Relaxed structures: P4/mmm TiAl(110) on I4/mmm SnF4(001)

1 cell of TiAl(110) on 1 of SnF4(001), with [001] along [100]; the film is strained by +2.4% and +0.1% in the plane and −1.2% along its normal. The learned potential PET-MAD placed the film on the substrate, for up to three pairs of terminations. DFT then relaxed up to 6 Å on each side of the interface, with the rest of the substrate held and the rest of the film rigid, and the same atoms of each slab alone.

The interface (6 Al, 20 F, 5 Sn and 6 Ti atoms), relaxed in r2SCAN+rVV10:
37
Lattice="4.0647 0 0 0 4.0647 0 0 0 43.2" pbc="T T F"
F 4.053 0 6.514
F 4.063 2.03 8.377
F 2.028 4.061 8.377
Sn 4.061 4.061 8.392
F 4.061 0.003 10.282
F 2.03 2.034 10.415
F 2.032 0 12.306
F 0 2.032 12.306
Sn 2.032 2.032 12.306
F 0 0 14.209
F 2.032 2.032 14.206
Sn 0 0 16.109
F 2.032 0 16.109
F 0 2.032 16.109
F 0 0 18.009
F 2.032 2.032 18.012
F 2.032 0 19.912
F 0 2.032 19.912
Sn 2.032 2.032 19.912
F 2.01 2.051 21.94
F 0.036 3.946 22.264
Sn 1.729 3.844 23.379
F 0.825 2.141 24.57
F 3.856 0.231 25.618
F 2.764 2.245 26.023
Ti 0.848 1.766 26.577
Al 2.966 3.753 27.072
Ti 0.941 3.764 28.834
Al 3.003 1.736 28.913
Al 2.989 3.759 30.833
Ti 0.953 1.729 30.904
Al 2.985 1.725 32.83
Ti 0.955 3.757 32.827
Ti 0.952 1.724 34.762
Al 2.985 3.757 34.807
Al 2.981 1.724 36.717
Ti 0.95 3.754 36.709

The strained slab of P4/mmm TiAl(110) alone (6 Al and 6 Ti atoms), relaxed in r2SCAN+rVV10:
12
Lattice="4.0647 0 0 0 4.0647 0 0 0 23.04" pbc="T T F"
Ti 0.978 1.71 6.667
Al 3.01 3.743 6.652
Al 3.011 1.71 8.537
Ti 0.978 3.743 8.604
Ti 0.979 1.71 10.541
Al 3.011 3.743 10.531
Al 3.01 1.711 12.486
Ti 0.98 3.742 12.483
Ti 0.977 1.71 14.418
Al 3.01 3.743 14.464
Al 3.006 1.71 16.374
Ti 0.974 3.739 16.365
